Relaxed point defects in HoVO4 (I41/amd)

Each is one defect in a periodic cell, named by the atoms that it adds and removes. Nearby atoms may have rearranged, and its site needn't be the most stable one. Unless it was free, the lattice is the bulk crystal's, which may come from another functional.

N in place of one O atom (Ho12NO47V12, charge +1, atomic moments summing to 1.4 μB), loosely relaxed in r2SCAN:
72
Lattice="7.0868 -7.0868 0 3.5434 -3.5434 9.3751 -3.5434 -10.6302 3.125" pbc="T T T"
Ho -0.012 -1.938 0.743
V 3.571 -5.322 0.783
O 0.02 -4.075 1.226
O 3.552 -11.066 1.874
O 3.551 -6.62 1.898
O 3.553 -3.999 1.868
Ho 3.522 -8.845 2.34
V -0.006 -5.373 2.346
O -1.374 -8.914 2.835
O 1.286 -8.865 2.805
O 5.768 -8.843 2.78
O 1.307 -1.749 2.784
O -1.322 -12.418 3.442
O 5.761 -12.422 3.43
O 1.317 -12.394 3.451
O 1.302 -5.347 3.451
Ho 3.544 -12.359 3.892
V -0.027 -8.864 3.904
V 7.08 -8.838 3.891
Ho 3.494 -5.304 3.92
O 3.546 -14.633 4.329
O 3.553 -10.155 4.359
O 3.559 -7.522 4.378
N 3.538 -17.392 4.613
O -0.01 -10.167 5.012
O 7.083 -10.162 4.972
O -0.02 -7.543 4.996
O 7.079 -7.52 4.985
Ho 0.004 -12.398 5.455
Ho 7.08 -12.397 5.468
V 3.563 -8.845 5.463
V 3.542 -15.779 5.574
O 2.23 -12.416 5.927
O 4.852 -12.415 5.918
O 2.225 -5.278 5.945
O 4.852 -5.279 5.954
O 2.214 -15.868 6.604
O 4.873 -15.872 6.597
O 2.251 -8.86 6.563
O 4.879 -8.86 6.559
V 3.545 -12.411 7.025
Ho 7.09 -8.869 7.022
Ho 0.057 -8.835 7.031
V 3.538 -5.286 7.046
O -0.018 -13.704 7.466
O 7.092 -13.708 7.489
O 0.002 -11.066 7.473
O 7.083 -11.081 7.482
O 3.543 -13.741 8.109
O 3.546 -11.104 8.128
O 3.538 -6.644 8.096
O 3.54 -3.99 8.187
V -0.004 -12.386 8.552
V 7.082 -12.393 8.586
Ho 3.571 -8.891 8.582
Ho 3.549 -15.95 8.673
O 5.79 -15.929 9.052
O 5.806 -8.87 9.052
O 8.462 -8.901 9.089
O 1.338 -8.842 9.05
O 5.772 -19.465 9.66
O 1.312 -12.395 9.656
O 5.766 -12.398 9.686
O 8.398 -12.392 9.682
V 7.106 -15.916 10.142
Ho 3.545 -12.431 10.147
O 3.565 -17.277 10.638
O 3.544 -14.647 10.631
O 3.536 -10.229 10.63
O 7.09 -17.236 11.238
Ho 7.088 -19.433 11.587
V 3.545 -15.959 11.735
